Relaxed structures from a DFT study of cleavage through a sheet of Ti on Al sites in the (111) plane of Al (Fm-3m); 3.63 Ti per nm² or 1 per 4 primitive cells of the plane, neutral cell, cut between atomic planes 2.30 Å apart

They can include metastable forms, forms that only their symmetry keeps from distorting, and reference structures, such as a clean host or a free molecule. Many lattices were held, and may come from another functional. Learned potentials proposed many of the starting structures, and made any amorphous part.

A slab (27 Al and 1 Ti atoms), relaxed in r2SCAN with the first 4 atoms held:
28
Lattice="5.6401 0 0 2.82 4.8844 0 0 0 26.3" pbc="T T F"
Al 1.408 0.814 13.158
Al 4.229 0.814 13.158
Al 2.819 3.256 13.158
Al 5.639 3.256 13.158
Al 1.408 0.814 6.218
Al 4.229 0.817 6.207
Al 2.821 3.255 6.207
Al 5.636 3.255 6.207
Al 2.82 1.629 8.533
Al 5.637 1.629 8.533
Al 4.229 4.068 8.533
Al 7.049 4.07 8.532
Al 0.002 0.002 10.839
Al 2.815 0.002 10.839
Al 1.408 2.438 10.839
Al 4.229 2.442 10.838
Al 2.819 1.628 15.462
Al 5.638 1.628 15.462
Al 4.229 4.07 15.462
Al 7.049 4.07 15.478
Al 4.229 2.442 17.796
Al 7.049 2.444 17.752
Al 5.64 4.883 17.752
Al 8.457 4.883 17.752
Ti 1.408 0.814 19.938
Al 4.229 0.816 20.184
Al 2.82 3.255 20.184
Al 5.637 3.255 20.184

A periodic cell of the crystal with a sheet of the guest (Al27Ti), relaxed in r2SCAN with its height free:
{"group": "R-3m", "cell": {"a": 5.64, "c": 48.419}, "sites": [["Al", "6c", 0, 0, 0.1426], ["Al", "6c", 0, 0, 0.285], ["Al", "6c", 0, 0, 0.4289], ["Al", "9e", 0, 0.5, 0], ["Al", "18h", 0.0001, 0.5, 0.8571], ["Al", "18h", 0.0003, 0.5002, 0.7143], ["Al", "18h", 0.0005, 0.5003, 0.5714], ["Ti", "3a", 0, 0, 0]]}
